Relaxed structures: BaCdBiF

In BaCdBiF, every F atom was replaced by H, Cl or Br. Each began in the structure of BaCdBiF, and the atoms and the lattice relaxed within its symmetry.

BaCdBiF (P4/nmm), relaxed in PBEsol (GPAW):
{"group": "P4/nmm", "origin": 2, "cell": {"a": 4.633, "c": 9.692}, "sites": [["Ba", "2c", 0.25, 0.25, 0.6387], ["Bi", "2c", 0.25, 0.25, 0.1931], ["Cd", "2a", 0.25, 0.75, 0], ["F", "2b", 0.25, 0.75, 0.5]]}

BaCdBiF (P4/nmm), relaxed in B3PW91 (VASP):
{"group": "P4/nmm", "origin": 2, "cell": {"a": 4.677, "c": 10.009}, "sites": [["Ba", "2c", 0.25, 0.25, 0.6361], ["Bi", "2c", 0.25, 0.25, 0.1897], ["Cd", "2a", 0.25, 0.75, 0], ["F", "2b", 0.25, 0.75, 0.5]]}

BaCdBiF (P4/nmm), relaxed in vdW-DF-C09 (SIESTA):
{"group": "P4/nmm", "origin": 2, "cell": {"a": 4.653, "c": 9.481}, "sites": [["Ba", "2c", 0.25, 0.25, 0.6402], ["Bi", "2c", 0.25, 0.25, 0.1997], ["Cd", "2a", 0.25, 0.75, 0], ["F", "2b", 0.25, 0.75, 0.5]]}

BaCdBiH (P4/nmm), relaxed in B3PW91 (VASP):
{"group": "P4/nmm", "origin": 2, "cell": {"a": 4.722, "c": 9.603}, "sites": [["Ba", "2c", 0.25, 0.25, 0.637], ["Bi", "2c", 0.25, 0.25, 0.1979], ["Cd", "2a", 0.25, 0.75, 0], ["H", "2b", 0.25, 0.75, 0.5]]}

BaCdBiBr (P4/nmm), relaxed in r2SCAN (VASP):
{"group": "P4/nmm", "origin": 2, "cell": {"a": 4.99, "c": 10.623}, "sites": [["Ba", "2c", 0.25, 0.25, 0.6941], ["Bi", "2c", 0.25, 0.25, 0.1695], ["Br", "2b", 0.25, 0.75, 0.5], ["Cd", "2a", 0.25, 0.75, 0]]}

BaCdBiBr (P4/nmm), relaxed in vdW-DF-C09 (SIESTA):
{"group": "P4/nmm", "origin": 2, "cell": {"a": 4.977, "c": 9.962}, "sites": [["Ba", "2c", 0.25, 0.25, 0.7052], ["Bi", "2c", 0.25, 0.25, 0.181], ["Br", "2b", 0.25, 0.75, 0.5], ["Cd", "2a", 0.25, 0.75, 0]]}

BaCdBiH (P4/nmm), held on the lattice of BaCdBiF, relaxed in PBEsol (GPAW):
{"group": "P4/nmm", "origin": 2, "cell": {"a": 4.636, "c": 9.672}, "sites": [["Ba", "2c", 0.25, 0.25, 0.6417], ["Bi", "2c", 0.25, 0.25, 0.1968], ["Cd", "2a", 0.25, 0.75, 0], ["H", "2b", 0.25, 0.75, 0.5]]}
